Relaxed structures: GaP/AlP on GaAs0.8125P0.1875(001)

Each layer is strained to the substrate's lattice, and an alloy is one quasirandom cell.

A superlattice of the two layers (Al6Ga6P12), relaxed in r2SCAN:
24
Lattice="3.9676 0 0 0 3.9676 0 0 0 31.7506" pbc="T T T"
Ga 0 0 0.648
P 1.984 0 1.971
Ga 1.984 1.984 3.291
P 0 1.984 4.611
Ga 0 0 5.93
P 1.984 0 7.251
Ga 1.984 1.984 8.572
P 0 1.984 9.891
Ga 0 0 11.21
P 1.984 0 12.531
Ga 1.984 1.984 13.853
P 0 1.984 15.181
Al 0 0 16.498
P 1.984 0 17.822
Al 1.984 1.984 19.147
P 0 1.984 20.473
Al 0 0 21.799
P 1.984 0 23.125
Al 1.984 1.984 24.451
P 0 1.984 25.777
Al 0 0 27.103
P 1.984 0 28.429
Al 1.984 1.984 29.753
P 0 1.984 31.071
